Relaxed surfaces of Ti2PdO6 (Cmmm)

Miller indices refer to the conventional cell with roughly a = 6.4 Å, b = 19.4 Å, c = 3.0 Å. A slab's termination, or an adsorbate's site, needn't be the most stable one. Unless it was free, the lattice is the bulk crystal's, which may come from another functional.

A (010) slab (24 O, 4 Pd and 8 Ti atoms), relaxed in r2SCAN:
36
Lattice="3.0063 0 0 0 6.443 0 0 0 33.4925" pbc="T T F"
O 1.503 0 7.263
Pd 0 0 8.495
O 0 2.019 8.453
O 0 4.424 8.453
Ti 1.503 3.222 8.784
O 1.503 0 9.878
O 1.503 3.222 10.582
Ti 1.503 0 11.732
O 0 1.273 11.844
O 0 5.17 11.844
Ti 0 3.222 11.979
O 1.503 3.222 13.12
O 1.503 0 13.794
Pd 0 0 15.073
O 0 1.99 15.107
O 0 4.453 15.107
Ti 1.503 3.222 15.207
O 1.503 0 16.382
O 1.503 3.222 17.11
Ti 1.503 0 18.285
O 0 1.231 18.386
Pd 0 3.222 18.42
O 0 5.212 18.386
O 1.503 3.222 19.699
O 1.503 0 20.372
Ti 0 0 21.514
O 0 1.948 21.648
O 0 4.495 21.648
Ti 1.503 3.222 21.76
O 1.503 0 22.91
O 1.503 3.222 23.615
Ti 1.503 0 24.708
O 0 1.202 25.039
Pd 0 3.222 24.997
O 0 5.241 25.039
O 1.503 3.222 26.229

A (100) slab (48 O, 8 Pd and 16 Ti atoms), relaxed in r2SCAN:
72
Lattice="3.0063 0 0 0 19.4701 0 0 0 26.8702" pbc="T T F"
O 0 0 7.282
O 0 6.447 7.42
O 0 13.023 7.42
Ti 1.503 0 8.324
O 1.503 4.483 8.433
O 1.503 8.529 8.435
O 1.503 10.941 8.435
O 1.503 14.987 8.433
O 1.503 1.983 8.462
Ti 1.503 6.533 8.473
Ti 1.503 12.938 8.473
O 1.503 17.488 8.462
Pd 0 3.247 8.613
Pd 0 16.223 8.613
Ti 0 9.735 8.78
O 0 0 9.794
O 0 6.518 9.855
O 0 12.952 9.855
O 0 3.256 10.536
O 0 16.214 10.536
O 0 9.735 10.561
Ti 0 0 11.589
O 1.503 1.266 11.783
O 1.503 5.202 11.799
Pd 0 6.488 11.786
O 1.503 7.788 11.829
O 1.503 11.682 11.829
Pd 0 12.982 11.786
O 1.503 14.268 11.799
O 1.503 18.204 11.783
Ti 1.503 3.218 11.85
Ti 1.503 16.252 11.85
Ti 1.503 9.735 11.974
O 0 3.255 13.011
O 0 16.215 13.011
O 0 9.735 13.086
O 0 0 13.784
O 0 6.48 13.859
O 0 12.99 13.859
Ti 1.503 0 14.896
O 1.503 1.947 15.042
Ti 1.503 6.517 15.02
Ti 1.503 12.953 15.02
O 1.503 17.523 15.042
Pd 0 3.247 15.084
O 1.503 4.533 15.071
O 1.503 8.469 15.088
O 1.503 11.001 15.088
O 1.503 14.937 15.071
Pd 0 16.223 15.084
Ti 0 9.735 15.281
O 0 0 16.309
O 0 6.479 16.334
O 0 12.991 16.334
O 0 3.217 17.015
O 0 16.253 17.015
O 0 9.735 17.076
Ti 0 0 18.091
Pd 0 6.488 18.257
Pd 0 12.982 18.257
O 1.503 1.206 18.435
Ti 1.503 3.202 18.397
O 1.503 5.252 18.437
O 1.503 7.752 18.409
O 1.503 11.718 18.409
O 1.503 14.218 18.437
Ti 1.503 16.268 18.397
O 1.503 18.264 18.435
Ti 1.503 9.735 18.546
O 0 3.288 19.45
O 0 16.182 19.45
O 0 9.735 19.589

A (130) slab (36 O, 6 Pd and 12 Ti atoms), relaxed in r2SCAN with the first 24 atoms held:
54
Lattice="3.0063 0 0 0 13.7176 0 0 0 27.9253" pbc="T T F"
O 1.503 3.646 11.412
O 1.503 8.2 11.43
O 1.503 12.773 11.43
O 0 1.362 11.936
O 0 5.926 11.922
O 0 10.512 11.931
Ti 1.503 2.247 12.801
Ti 1.503 6.809 12.812
Ti 1.503 11.371 12.822
O 0 3.105 13.693
O 0 7.692 13.701
O 0 12.256 13.687
O 1.503 0.845 14.193
O 1.503 5.418 14.193
O 1.503 9.972 14.211
Pd 0 4.503 15.101
Ti 0 9.079 15.098
Pd 0 13.654 15.095
O 1.503 3.595 16.002
O 1.503 8.185 15.984
O 1.503 12.739 16.003
O 0 1.334 16.503
O 0 5.901 16.509
O 0 10.466 16.495
O 0 1.653 7.289
O 0 6.223 7.315
O 0 10.826 7.286
Ti 1.503 2.135 8.246
Ti 1.503 6.697 8.289
Ti 1.503 11.287 8.257
O 0 7.826 9.043
O 0 3.263 9.098
O 0 12.387 9.052
O 1.503 0.867 9.589
O 1.503 5.453 9.639
O 1.503 10.003 9.591
Ti 0 4.48 10.526
Pd 0 9.091 10.51
Pd 0 13.663 10.515
Ti 1.503 2.154 17.421
Ti 1.503 6.734 17.379
Ti 1.503 11.3 17.368
O 0 3.164 18.188
O 0 7.683 18.238
O 0 12.243 18.294
O 1.503 0.934 18.839
O 1.503 5.464 18.803
O 1.503 10.015 18.773
Pd 0 4.446 19.644
Pd 0 9.012 19.644
Ti 0 13.497 19.653
O 1.503 3.679 20.593
O 1.503 8.274 20.614
O 1.503 12.997 20.607
